Relaxed structures from a DFT study of H at the Σ5 (310)[001] symmetric tilt grain boundary in fcc Cu

They can include metastable forms and reference structures, such as a clean host or a free molecule. Learned potentials proposed many of the starting structures, and made any amorphous part.

A periodic cell (Cu160H), relaxed in r2SCAN with the first 24 atoms held:
161
Lattice="7.1513 5.6536 0 -7.1513 5.6536 0 0 0 23.2678" pbc="T T T"
Cu 0.894 0.896 0
Cu -4.469 4.713 0
Cu -0.894 4.713 0
Cu 2.682 4.714 0
Cu -2.682 6.549 0
Cu 0.894 6.549 0
Cu 4.47 6.549 0
Cu -0.894 10.367 0
Cu -2.681 3.13 1.147
Cu 0.894 3.131 1.147
Cu -2.682 8.784 1.147
Cu 0.894 8.784 1.147
Cu -0.894 1.404 1.563
Cu -4.469 7.059 1.563
Cu -0.894 7.058 1.563
Cu 2.682 7.058 1.563
Cu -0.894 1.404 21.704
Cu -4.469 7.059 21.704
Cu -0.894 7.058 21.704
Cu 2.682 7.058 21.704
Cu -2.681 3.13 22.12
Cu 0.894 3.131 22.12
Cu -2.682 8.784 22.12
Cu 0.894 8.784 22.12
Cu -6.256 5.358 2.098
Cu -2.682 5.357 2.098
Cu 0.893 5.357 2.096
Cu 4.47 5.357 2.097
Cu -4.469 3.697 2.704
Cu -0.894 3.697 2.703
Cu 2.682 3.697 2.703
Cu -0.893 9.351 2.703
Cu 0.894 1.957 3.288
Cu -2.681 7.611 3.288
Cu 0.895 7.609 3.288
Cu 4.47 7.609 3.288
Cu -4.468 5.934 3.826
Cu -0.893 5.934 3.825
Cu 2.683 5.933 3.825
Cu 6.26 5.934 3.826
Cu -2.682 4.242 4.387
Cu 0.895 4.244 4.385
Cu 4.471 4.244 4.385
Cu 0.897 9.896 4.387
Cu -0.893 2.544 4.967
Cu 2.685 2.546 4.967
Cu -0.889 8.198 4.967
Cu 2.684 8.196 4.97
Cu 0.896 0.845 5.534
Cu -2.68 6.499 5.534
Cu 0.896 6.497 5.533
Cu 4.47 6.497 5.533
Cu -4.466 4.81 6.089
Cu -0.892 4.81 6.086
Cu 2.685 4.812 6.09
Cu -0.889 10.464 6.086
Cu 0.895 3.116 6.647
Cu -2.676 8.769 6.647
Cu -2.68 3.11 6.656
Cu 0.897 8.764 6.656
Cu -0.893 1.413 7.231
Cu -4.465 7.071 7.231
Cu -0.887 7.066 7.231
Cu 2.686 7.064 7.237
Cu -6.255 5.374 7.795
Cu -2.676 5.374 7.795
Cu 0.893 5.377 7.797
Cu 4.478 5.376 7.797
Cu -4.465 3.69 8.338
Cu -0.89 3.699 8.335
Cu 2.687 3.701 8.334
Cu -0.888 9.353 8.335
Cu 0.894 1.965 8.902
Cu -2.672 7.619 8.902
Cu 0.893 7.608 8.924
Cu 4.478 7.608 8.925
Cu -4.464 5.937 9.495
Cu -0.899 5.953 9.532
Cu 2.687 5.953 9.522
Cu 6.272 5.953 9.532
Cu -2.676 4.243 10.061
Cu 0.9 4.26 10.061
Cu 4.474 4.26 10.06
Cu 0.897 9.898 10.061
Cu -0.879 2.528 10.482
Cu 2.686 2.546 10.467
Cu -0.897 8.183 10.482
Cu 2.685 8.171 10.485
Cu 0.836 0.926 11.638
Cu -4.464 4.737 11.632
Cu -0.886 4.751 11.632
Cu 2.687 4.786 11.632
Cu -2.613 6.578 11.625
Cu 0.884 6.606 11.634
Cu 4.485 6.607 11.629
H -4.461 6.907 11.637
Cu -0.892 10.406 11.631
Cu -0.88 2.529 12.785
Cu 2.687 2.549 12.801
Cu -0.899 8.184 12.785
Cu 2.687 8.171 12.783
Cu -2.675 4.243 13.203
Cu 0.9 4.26 13.203
Cu 4.474 4.261 13.204
Cu 0.897 9.897 13.202
Cu -0.9 5.953 13.733
Cu 2.685 5.952 13.744
Cu 6.271 5.952 13.733
Cu -4.466 5.938 13.771
Cu 0.894 7.609 14.341
Cu 4.479 7.608 14.341
Cu 0.895 1.966 14.363
Cu -2.672 7.621 14.365
Cu -4.465 3.691 14.929
Cu -0.89 3.7 14.931
Cu 2.686 3.701 14.933
Cu -0.889 9.353 14.932
Cu -6.256 5.374 15.47
Cu -2.676 5.375 15.47
Cu 0.893 5.377 15.468
Cu 4.479 5.377 15.468
Cu -0.893 1.413 16.035
Cu -4.466 7.071 16.035
Cu -0.888 7.066 16.035
Cu 2.686 7.064 16.029
Cu -2.679 3.111 16.61
Cu 0.895 3.116 16.619
Cu -2.677 8.77 16.62
Cu 0.898 8.764 16.61
Cu -4.467 4.811 17.178
Cu -0.893 4.811 17.181
Cu 2.684 4.812 17.177
Cu -0.89 10.465 17.181
Cu 0.897 0.845 17.731
Cu -2.679 6.499 17.731
Cu 0.898 6.497 17.732
Cu 4.472 6.497 17.733
Cu -0.893 2.544 18.3
Cu 2.684 2.545 18.299
Cu -0.89 8.198 18.3
Cu 2.684 8.197 18.297
Cu -2.681 4.243 18.879
Cu 0.896 4.244 18.881
Cu 4.471 4.244 18.882
Cu 0.896 9.896 18.88
Cu -4.468 5.934 19.441
Cu -0.893 5.934 19.441
Cu 2.683 5.933 19.442
Cu 6.259 5.934 19.441
Cu 0.895 1.957 19.978
Cu -2.68 7.611 19.978
Cu 0.896 7.61 19.979
Cu 4.47 7.61 19.978
Cu -4.469 3.696 20.564
Cu -0.894 3.697 20.565
Cu 2.682 3.696 20.564
Cu -0.893 9.351 20.565
Cu -6.255 5.358 21.169
Cu -2.681 5.358 21.168
Cu 0.895 5.359 21.17
Cu 4.472 5.358 21.17

A slab (Cu160H), relaxed in r2SCAN with the first 24 atoms held:
161
Lattice="7.1513 5.6536 0 -7.1513 5.6536 0 0 0 35.08" pbc="T T F"
Cu -0.896 1.426 16.55
Cu -4.472 7.081 16.55
Cu -0.896 7.08 16.55
Cu 2.679 7.08 16.55
Cu -2.684 3.153 16.962
Cu 0.891 3.153 16.962
Cu -2.684 8.807 16.962
Cu 0.891 8.807 16.962
Cu 0.891 0.918 18.105
Cu -4.472 4.739 18.09
Cu -0.896 4.739 18.09
Cu 2.679 4.74 18.09
Cu -2.684 6.572 18.105
Cu 0.891 6.572 18.105
Cu 4.467 6.572 18.105
Cu -0.896 10.393 18.09
Cu -2.684 3.146 19.253
Cu 0.891 3.147 19.253
Cu -2.684 8.8 19.253
Cu 0.891 8.8 19.253
Cu -0.896 1.416 19.671
Cu -4.472 7.071 19.671
Cu -0.896 7.07 19.671
Cu 2.679 7.07 19.671
H 0.905 5.218 5.937
Cu -4.452 4.874 6.497
Cu -0.806 4.887 6.474
Cu 2.606 4.886 6.475
Cu -0.901 10.528 6.497
Cu 0.899 0.858 7.007
Cu -2.657 6.516 7
Cu 4.457 6.516 7.002
Cu 0.9 6.574 6.964
Cu -0.889 2.541 7.484
Cu 2.688 2.54 7.484
Cu -0.905 8.225 7.487
Cu 2.704 8.225 7.487
Cu -2.634 4.232 7.981
Cu 4.433 4.231 7.983
Cu 0.899 9.873 8.003
Cu 0.899 4.21 8.067
Cu -4.457 5.968 8.636
Cu 6.254 5.969 8.637
Cu -0.893 5.991 8.652
Cu 2.69 5.992 8.653
Cu 0.898 2.011 9.197
Cu -2.682 7.681 9.196
Cu 0.897 7.678 9.172
Cu 4.477 7.683 9.197
Cu -4.455 3.712 9.745
Cu -0.892 3.711 9.749
Cu 2.687 3.711 9.748
Cu -0.902 9.365 9.746
Cu -6.254 5.384 10.307
Cu -2.68 5.392 10.318
Cu 0.897 5.403 10.311
Cu 4.474 5.393 10.318
Cu -0.89 1.434 10.884
Cu -4.468 7.087 10.884
Cu -0.893 7.097 10.893
Cu 2.686 7.098 10.894
Cu 0.895 8.784 11.44
Cu -2.675 3.134 11.452
Cu 0.896 3.133 11.456
Cu -2.685 8.788 11.452
Cu -4.468 4.826 12.02
Cu -0.89 4.829 12.015
Cu 2.681 4.829 12.015
Cu -0.891 10.48 12.019
Cu 0.895 0.86 12.577
Cu -2.682 6.517 12.582
Cu 0.895 6.518 12.578
Cu 4.472 6.517 12.582
Cu -0.893 2.562 13.146
Cu 2.682 2.562 13.146
Cu -0.894 8.22 13.146
Cu 2.683 8.22 13.146
Cu -2.681 4.262 13.718
Cu 0.893 4.262 13.72
Cu 4.467 4.262 13.718
Cu 0.893 9.911 13.716
Cu -4.472 5.954 14.285
Cu -0.895 5.955 14.284
Cu 2.68 5.955 14.284
Cu 6.257 5.954 14.286
Cu 0.892 1.978 14.823
Cu -2.683 7.631 14.826
Cu 0.892 7.631 14.821
Cu 4.467 7.631 14.826
Cu -4.471 3.719 15.406
Cu -0.896 3.718 15.404
Cu 2.679 3.718 15.404
Cu -0.898 9.373 15.406
Cu -6.259 5.379 16.004
Cu -2.684 5.379 16.006
Cu 0.893 5.38 16.008
Cu 4.467 5.379 16.006
Cu -6.26 5.373 20.201
Cu -2.686 5.373 20.2
Cu 0.891 5.373 20.2
Cu 4.467 5.373 20.2
Cu -4.472 3.713 20.802
Cu -0.897 3.713 20.802
Cu 2.679 3.713 20.801
Cu -0.896 9.366 20.802
Cu 0.893 1.97 21.393
Cu -2.683 7.623 21.392
Cu 0.892 7.623 21.394
Cu 4.468 7.623 21.392
Cu -4.47 5.945 21.932
Cu -0.894 5.944 21.931
Cu 2.681 5.944 21.932
Cu 6.257 5.944 21.932
Cu -2.682 4.256 22.489
Cu 0.894 4.255 22.488
Cu 4.469 4.255 22.488
Cu 0.894 9.909 22.489
Cu -0.894 2.56 23.066
Cu 2.682 2.56 23.066
Cu -0.894 8.213 23.068
Cu 2.682 8.214 23.067
Cu 0.893 0.859 23.637
Cu -2.682 6.513 23.637
Cu 0.893 6.513 23.637
Cu 4.469 6.513 23.636
Cu -4.47 4.822 24.196
Cu -0.895 4.822 24.196
Cu 2.681 4.822 24.196
Cu -0.895 10.476 24.196
Cu -2.682 3.127 24.763
Cu 0.893 3.127 24.762
Cu -2.682 8.781 24.763
Cu 0.894 8.78 24.763
Cu -0.894 1.441 25.332
Cu -4.469 7.095 25.332
Cu -0.894 7.094 25.334
Cu 2.682 7.094 25.333
Cu -6.257 5.412 25.892
Cu -2.682 5.412 25.892
Cu 0.894 5.412 25.893
Cu 4.47 5.412 25.892
Cu -4.468 3.712 26.443
Cu -0.892 3.712 26.443
Cu 2.683 3.712 26.443
Cu -0.892 9.366 26.443
Cu 0.896 1.957 27.067
Cu -2.679 7.611 27.068
Cu 0.897 7.612 27.068
Cu 4.472 7.611 27.068
Cu -4.468 5.944 27.607
Cu -0.892 5.944 27.607
Cu 2.683 5.944 27.607
Cu 6.259 5.944 27.607
Cu -2.679 4.256 28.079
Cu 0.896 4.256 28.08
Cu 4.472 4.256 28.08
Cu 0.897 9.91 28.08
Cu -0.892 2.603 28.581
Cu 2.684 2.603 28.581
Cu -0.891 8.258 28.581
Cu 2.684 8.258 28.582

A slab (Cu159H), relaxed in r2SCAN with the first 24 atoms held:
160
Lattice="7.1513 5.6536 0 -7.1513 5.6536 0 0 0 35.08" pbc="T T F"
Cu -0.896 1.426 16.55
Cu -4.472 7.081 16.55
Cu -0.896 7.08 16.55
Cu 2.679 7.08 16.55
Cu -2.684 3.153 16.962
Cu 0.891 3.153 16.962
Cu -2.684 8.807 16.962
Cu 0.891 8.807 16.962
Cu 0.891 0.918 18.105
Cu -4.472 4.739 18.09
Cu -0.896 4.739 18.09
Cu 2.679 4.74 18.09
Cu -2.684 6.572 18.105
Cu 0.891 6.572 18.105
Cu 4.467 6.572 18.105
Cu -0.896 10.393 18.09
Cu -2.684 3.146 19.253
Cu 0.891 3.147 19.253
Cu -2.684 8.8 19.253
Cu 0.891 8.8 19.253
Cu -0.896 1.416 19.671
Cu -4.472 7.071 19.671
Cu -0.896 7.07 19.671
Cu 2.679 7.07 19.671
Cu -4.465 4.873 6.496
Cu -0.889 4.873 6.497
Cu 2.686 4.874 6.496
Cu -0.89 10.527 6.496
Cu 0.899 0.873 7
Cu -2.677 6.527 7
Cu 0.899 6.527 7
Cu 4.474 6.527 7
Cu -0.889 2.56 7.477
Cu 2.686 2.56 7.476
Cu -0.89 8.214 7.477
Cu 2.686 8.214 7.476
Cu -2.677 4.226 8.012
Cu 0.899 4.226 8.012
Cu 4.473 4.227 8.012
Cu 0.898 9.88 8.011
Cu -4.466 5.981 8.635
Cu -0.89 5.981 8.636
Cu 2.685 5.981 8.635
Cu 6.261 5.981 8.635
Cu 0.897 2.027 9.192
Cu -2.679 7.681 9.193
Cu 0.897 7.681 9.193
Cu 4.473 7.681 9.193
Cu -0.892 9.363 9.75
Cu -4.467 3.709 9.75
Cu -0.892 3.709 9.75
Cu 2.685 3.709 9.75
Cu -6.255 5.392 10.312
Cu -2.68 5.392 10.312
Cu 0.896 5.392 10.312
Cu 4.472 5.392 10.311
Cu -0.891 1.435 10.883
Cu -4.467 7.089 10.883
Cu -0.892 7.089 10.884
Cu 2.684 7.089 10.883
Cu -2.68 3.131 11.454
Cu 0.896 3.132 11.453
Cu -2.68 8.786 11.454
Cu 0.895 8.786 11.453
Cu -4.468 4.826 12.018
Cu -0.892 4.826 12.018
Cu 2.684 4.827 12.017
Cu -0.892 10.48 12.017
Cu 0.895 0.862 12.578
Cu -2.681 6.516 12.578
Cu 0.896 6.515 12.578
Cu 4.471 6.516 12.578
Cu -0.893 2.562 13.144
Cu 2.683 2.562 13.144
Cu -0.893 8.215 13.145
Cu 2.682 8.215 13.144
Cu -2.683 4.26 13.717
Cu 0.894 4.261 13.718
Cu 4.469 4.26 13.719
Cu 0.893 9.914 13.718
Cu -4.471 5.954 14.285
Cu -0.895 5.954 14.284
Cu 2.681 5.954 14.285
Cu 6.255 5.954 14.284
Cu 0.892 1.977 14.824
Cu -2.684 7.63 14.825
Cu 0.893 7.63 14.824
Cu 4.467 7.63 14.824
Cu -4.472 3.718 15.403
Cu -0.896 3.717 15.403
Cu 2.68 3.717 15.403
Cu -0.896 9.37 15.404
Cu -6.26 5.379 16.005
Cu -2.683 5.379 16.005
Cu 0.892 5.378 16.005
Cu 4.468 5.379 16.006
Cu -6.26 5.373 20.201
Cu -2.686 5.373 20.198
Cu 0.894 5.373 20.199
Cu 4.467 5.372 20.2
Cu -4.473 3.712 20.801
Cu -0.897 3.713 20.8
Cu 2.682 3.713 20.805
Cu -0.899 9.366 20.806
Cu 0.89 1.971 21.394
Cu -2.683 7.625 21.389
Cu 0.893 7.623 21.39
Cu 4.468 7.624 21.393
Cu -4.472 5.946 21.931
Cu -0.894 5.944 21.927
Cu 2.683 5.944 21.934
Cu 6.256 5.943 21.933
Cu -2.684 4.257 22.484
Cu 0.895 4.258 22.485
Cu 4.471 4.255 22.503
Cu 0.892 9.906 22.488
Cu -0.895 2.564 23.064
Cu 2.683 2.562 23.063
Cu -0.894 8.212 23.067
Cu 2.68 8.212 23.069
Cu 0.892 0.858 23.634
Cu -2.681 6.522 23.626
Cu 0.893 6.515 23.632
Cu 4.471 6.511 23.639
Cu -4.479 4.82 24.193
Cu -0.89 4.826 24.188
Cu 2.678 4.823 24.204
Cu -0.889 10.467 24.208
Cu -2.686 3.123 24.759
Cu 0.899 3.13 24.756
Cu -2.676 8.775 24.783
Cu 0.884 8.779 24.766
Cu -0.887 1.435 25.317
Cu -4.468 7.093 25.324
Cu -0.898 7.104 25.34
Cu 2.677 7.09 25.33
Cu -2.687 5.401 25.838
Cu -6.247 5.409 25.901
Cu 0.876 5.423 25.898
Cu 4.476 5.415 25.892
Cu -4.471 3.706 26.435
Cu -0.891 3.691 26.418
Cu 2.682 3.712 26.442
Cu -0.896 9.33 26.511
Cu 0.904 1.955 27.056
Cu -2.657 7.644 27.108
Cu 0.853 7.632 27.076
Cu 4.477 7.621 27.058
Cu -0.915 5.938 27.578
Cu 6.267 5.943 27.584
Cu -4.436 5.977 27.633
Cu 2.651 5.963 27.598
Cu -2.671 4.267 28.092
Cu 0.867 4.271 28.067
Cu 4.452 4.3 28.059
Cu 0.919 9.93 28.054
H -2.632 6.063 28.169
Cu -0.887 2.598 28.569
Cu 2.64 2.664 28.587
Cu 2.696 8.261 28.558

A slab (Cu159H), relaxed in r2SCAN with the first 24 atoms held:
160
Lattice="7.1513 5.6536 0 -7.1513 5.6536 0 0 0 35.08" pbc="T T F"
Cu -0.896 1.426 16.55
Cu -4.472 7.081 16.55
Cu -0.896 7.08 16.55
Cu 2.679 7.08 16.55
Cu -2.684 3.153 16.962
Cu 0.891 3.153 16.962
Cu -2.684 8.807 16.962
Cu 0.891 8.807 16.962
Cu 0.891 0.918 18.105
Cu -4.472 4.739 18.09
Cu -0.896 4.739 18.09
Cu 2.679 4.74 18.09
Cu -2.684 6.572 18.105
Cu 0.891 6.572 18.105
Cu 4.467 6.572 18.105
Cu -0.896 10.393 18.09
Cu -2.684 3.146 19.253
Cu 0.891 3.147 19.253
Cu -2.684 8.8 19.253
Cu 0.891 8.8 19.253
Cu -0.896 1.416 19.671
Cu -4.472 7.071 19.671
Cu -0.896 7.07 19.671
Cu 2.679 7.07 19.671
Cu -4.465 4.872 6.495
Cu -0.89 4.872 6.497
Cu 2.686 4.872 6.495
Cu -0.891 10.526 6.496
Cu 0.898 0.872 6.999
Cu -2.678 6.525 7
Cu 0.898 6.526 6.999
Cu 4.473 6.526 6.999
Cu -0.89 2.559 7.475
Cu 2.686 2.559 7.475
Cu -0.891 8.213 7.476
Cu 2.685 8.213 7.475
Cu -2.678 4.225 8.011
Cu 0.898 4.225 8.011
Cu 4.473 4.226 8.011
Cu 0.898 9.879 8.01
Cu -4.466 5.98 8.634
Cu -0.891 5.98 8.635
Cu 2.685 5.98 8.634
Cu 6.261 5.98 8.634
Cu 0.897 2.026 9.191
Cu -2.679 7.68 9.192
Cu 0.896 7.68 9.192
Cu 4.472 7.68 9.192
Cu -4.468 3.708 9.749
Cu -0.892 3.708 9.749
Cu 2.684 3.709 9.749
Cu -0.892 9.362 9.749
Cu -6.256 5.391 10.311
Cu -2.68 5.391 10.311
Cu 0.896 5.391 10.311
Cu 4.471 5.392 10.311
Cu -0.892 1.435 10.882
Cu -4.467 7.088 10.883
Cu -0.892 7.088 10.883
Cu 2.683 7.089 10.882
Cu -2.681 3.131 11.453
Cu 0.896 3.131 11.452
Cu -2.68 8.785 11.453
Cu 0.895 8.785 11.452
Cu -4.468 4.826 12.017
Cu -0.892 4.826 12.017
Cu 2.684 4.827 12.016
Cu -0.893 10.48 12.016
Cu 0.895 0.861 12.578
Cu -2.681 6.515 12.578
Cu 0.895 6.515 12.578
Cu 4.47 6.515 12.577
Cu -0.893 2.561 13.143
Cu 2.682 2.562 13.143
Cu -0.893 8.215 13.144
Cu 2.682 8.215 13.144
Cu -2.683 4.26 13.717
Cu 0.894 4.26 13.717
Cu 4.469 4.26 13.719
Cu 0.893 9.914 13.717
Cu -4.472 5.954 14.285
Cu -0.896 5.954 14.284
Cu 2.68 5.954 14.284
Cu 6.255 5.953 14.284
Cu 0.892 1.976 14.824
Cu -2.684 7.63 14.824
Cu 0.892 7.63 14.824
Cu 4.467 7.63 14.824
Cu -4.472 3.718 15.403
Cu -0.896 3.717 15.402
Cu 2.679 3.717 15.403
Cu -0.896 9.37 15.403
Cu -6.26 5.378 16.005
Cu -2.683 5.378 16.005
Cu 0.892 5.378 16.005
Cu 4.468 5.379 16.006
Cu -6.26 5.373 20.201
Cu -2.686 5.373 20.197
Cu 0.894 5.373 20.199
Cu 4.467 5.372 20.2
Cu -4.473 3.712 20.801
Cu -0.897 3.713 20.8
Cu 2.683 3.713 20.805
Cu -0.898 9.365 20.806
Cu 0.891 1.97 21.394
Cu -2.682 7.625 21.389
Cu 0.894 7.623 21.391
Cu 4.468 7.623 21.393
Cu -4.471 5.945 21.931
Cu -0.894 5.944 21.927
Cu 2.684 5.943 21.935
Cu 6.257 5.942 21.933
Cu -2.684 4.257 22.484
Cu 0.896 4.258 22.485
Cu 4.471 4.255 22.503
Cu 0.893 9.906 22.489
Cu -0.894 2.563 23.064
Cu 2.684 2.562 23.064
Cu -0.893 8.212 23.067
Cu 2.681 8.212 23.07
Cu 0.893 0.857 23.634
Cu -2.68 6.521 23.626
Cu 0.894 6.514 23.632
Cu 4.472 6.51 23.639
Cu -4.479 4.82 24.193
Cu -0.889 4.826 24.188
Cu 2.679 4.823 24.205
Cu -0.889 10.466 24.209
Cu -2.684 3.123 24.759
Cu 0.9 3.129 24.757
Cu -2.675 8.774 24.784
Cu 0.884 8.778 24.767
Cu -0.887 1.434 25.318
Cu -4.468 7.093 25.326
Cu -0.897 7.104 25.34
Cu 2.678 7.091 25.331
Cu -2.685 5.401 25.837
Cu -6.248 5.408 25.901
Cu 0.879 5.423 25.899
Cu 4.477 5.415 25.894
Cu -4.47 3.707 26.434
Cu -0.889 3.691 26.419
Cu 2.684 3.712 26.443
Cu -0.896 9.329 26.513
Cu 0.903 1.954 27.057
Cu -2.656 7.641 27.108
Cu 0.855 7.633 27.076
Cu 4.478 7.622 27.059
Cu -0.91 5.938 27.578
Cu 6.267 5.943 27.586
Cu -4.438 5.975 27.632
Cu 2.652 5.964 27.599
Cu -2.669 4.268 28.091
Cu 0.869 4.27 28.068
Cu 4.452 4.298 28.06
Cu 0.92 9.929 28.055
H -2.623 6.065 28.164
Cu -0.887 2.599 28.57
Cu 2.641 2.66 28.587
Cu 2.698 8.264 28.559

A slab (Cu160H), relaxed in r2SCAN with the first 24 atoms held:
161
Lattice="7.1513 5.6536 0 -7.1513 5.6536 0 0 0 35.08" pbc="T T F"
Cu -0.896 1.426 16.55
Cu -4.472 7.081 16.55
Cu -0.896 7.08 16.55
Cu 2.679 7.08 16.55
Cu -2.684 3.153 16.962
Cu 0.891 3.153 16.962
Cu -2.684 8.807 16.962
Cu 0.891 8.807 16.962
Cu 0.891 0.918 18.105
Cu -4.472 4.739 18.09
Cu -0.896 4.739 18.09
Cu 2.679 4.74 18.09
Cu -2.684 6.572 18.105
Cu 0.891 6.572 18.105
Cu 4.467 6.572 18.105
Cu -0.896 10.393 18.09
Cu -2.684 3.146 19.253
Cu 0.891 3.147 19.253
Cu -2.684 8.8 19.253
Cu 0.891 8.8 19.253
Cu -0.896 1.416 19.671
Cu -4.472 7.071 19.671
Cu -0.896 7.07 19.671
Cu 2.679 7.07 19.671
H 2.701 3.301 5.921
Cu 2.686 4.826 6.48
Cu -4.466 4.87 6.501
Cu -0.887 4.869 6.504
Cu -0.893 10.521 6.503
Cu 0.882 0.859 6.993
Cu -2.662 6.513 6.993
Cu 0.909 6.529 7.007
Cu 4.463 6.529 7.007
Cu 2.686 2.547 7.373
Cu -0.896 2.559 7.49
Cu -0.883 8.212 7.491
Cu 2.686 8.208 7.474
Cu -2.681 4.224 8.016
Cu 0.883 4.238 8.04
Cu 4.488 4.237 8.038
Cu 0.901 9.878 8.016
Cu -4.467 6 8.628
Cu -0.891 5.984 8.638
Cu 2.685 5.979 8.631
Cu 6.261 5.983 8.637
Cu 0.908 2.026 9.184
Cu -2.691 7.679 9.185
Cu 0.9 7.683 9.203
Cu 4.469 7.683 9.203
Cu -4.468 3.712 9.748
Cu 2.684 3.7 9.734
Cu -0.893 3.707 9.756
Cu -0.892 9.36 9.755
Cu -6.255 5.391 10.314
Cu -2.681 5.392 10.313
Cu 0.9 5.393 10.315
Cu 4.467 5.392 10.314
Cu -0.89 1.434 10.884
Cu -4.468 7.089 10.883
Cu -0.894 7.088 10.885
Cu 2.684 7.091 10.889
Cu -2.681 3.133 11.458
Cu 0.896 3.13 11.454
Cu -2.682 8.784 11.456
Cu 0.895 8.787 11.459
Cu -4.469 4.827 12.015
Cu -0.891 4.826 12.018
Cu 2.683 4.823 12.013
Cu -0.895 10.479 12.018
Cu 0.894 0.863 12.577
Cu -2.681 6.517 12.578
Cu 0.894 6.514 12.581
Cu 4.471 6.514 12.58
Cu -0.895 2.562 13.147
Cu 2.682 2.561 13.143
Cu -0.893 8.216 13.146
Cu 2.682 8.217 13.146
Cu -2.683 4.263 13.72
Cu 0.894 4.26 13.72
Cu 4.468 4.259 13.721
Cu 0.893 9.917 13.72
Cu -4.471 5.953 14.284
Cu -0.897 5.953 14.283
Cu 2.681 5.954 14.282
Cu 6.256 5.954 14.284
Cu 0.892 1.977 14.824
Cu -2.684 7.63 14.825
Cu 0.892 7.631 14.825
Cu 4.467 7.63 14.825
Cu -4.472 3.718 15.405
Cu -0.896 3.718 15.404
Cu 2.68 3.717 15.403
Cu -0.896 9.372 15.405
Cu -6.259 5.38 16.007
Cu -2.683 5.38 16.007
Cu 0.892 5.379 16.006
Cu 4.468 5.379 16.006
Cu -6.26 5.373 20.2
Cu -2.685 5.373 20.2
Cu 0.891 5.373 20.2
Cu 4.467 5.373 20.199
Cu -4.472 3.713 20.802
Cu -0.897 3.713 20.801
Cu 2.679 3.712 20.801
Cu -0.896 9.367 20.801
Cu 0.893 1.97 21.393
Cu -2.683 7.623 21.393
Cu 0.892 7.623 21.392
Cu 4.468 7.623 21.392
Cu -4.47 5.945 21.933
Cu -0.895 5.944 21.931
Cu 2.682 5.944 21.932
Cu 6.257 5.944 21.931
Cu -2.682 4.255 22.488
Cu 0.894 4.255 22.488
Cu 4.47 4.256 22.488
Cu 0.894 9.909 22.489
Cu -0.894 2.56 23.067
Cu 2.682 2.561 23.067
Cu -0.893 8.213 23.066
Cu 2.682 8.213 23.067
Cu 0.893 0.86 23.637
Cu -2.682 6.513 23.637
Cu 0.894 6.513 23.636
Cu 4.469 6.514 23.637
Cu -4.47 4.822 24.196
Cu -0.895 4.822 24.195
Cu 2.681 4.822 24.196
Cu -0.895 10.476 24.195
Cu -2.683 3.127 24.763
Cu 0.893 3.127 24.762
Cu -2.682 8.781 24.762
Cu 0.893 8.781 24.763
Cu -0.894 1.441 25.333
Cu -4.469 7.094 25.332
Cu -0.893 7.095 25.333
Cu 2.682 7.095 25.333
Cu -6.258 5.412 25.892
Cu -2.682 5.412 25.892
Cu 0.894 5.412 25.892
Cu 4.47 5.412 25.892
Cu -4.468 3.712 26.443
Cu -0.893 3.713 26.442
Cu 2.683 3.712 26.442
Cu -0.892 9.367 26.442
Cu 0.896 1.958 27.067
Cu -2.679 7.612 27.067
Cu 0.897 7.612 27.067
Cu 4.471 7.611 27.068
Cu -4.468 5.945 27.606
Cu -0.892 5.945 27.607
Cu 2.683 5.945 27.607
Cu 6.259 5.945 27.607
Cu -2.68 4.256 28.08
Cu 0.896 4.256 28.079
Cu 4.472 4.257 28.08
Cu 0.897 9.91 28.08
Cu -0.892 2.604 28.581
Cu 2.684 2.603 28.581
Cu -0.892 8.258 28.581
Cu 2.684 8.258 28.582
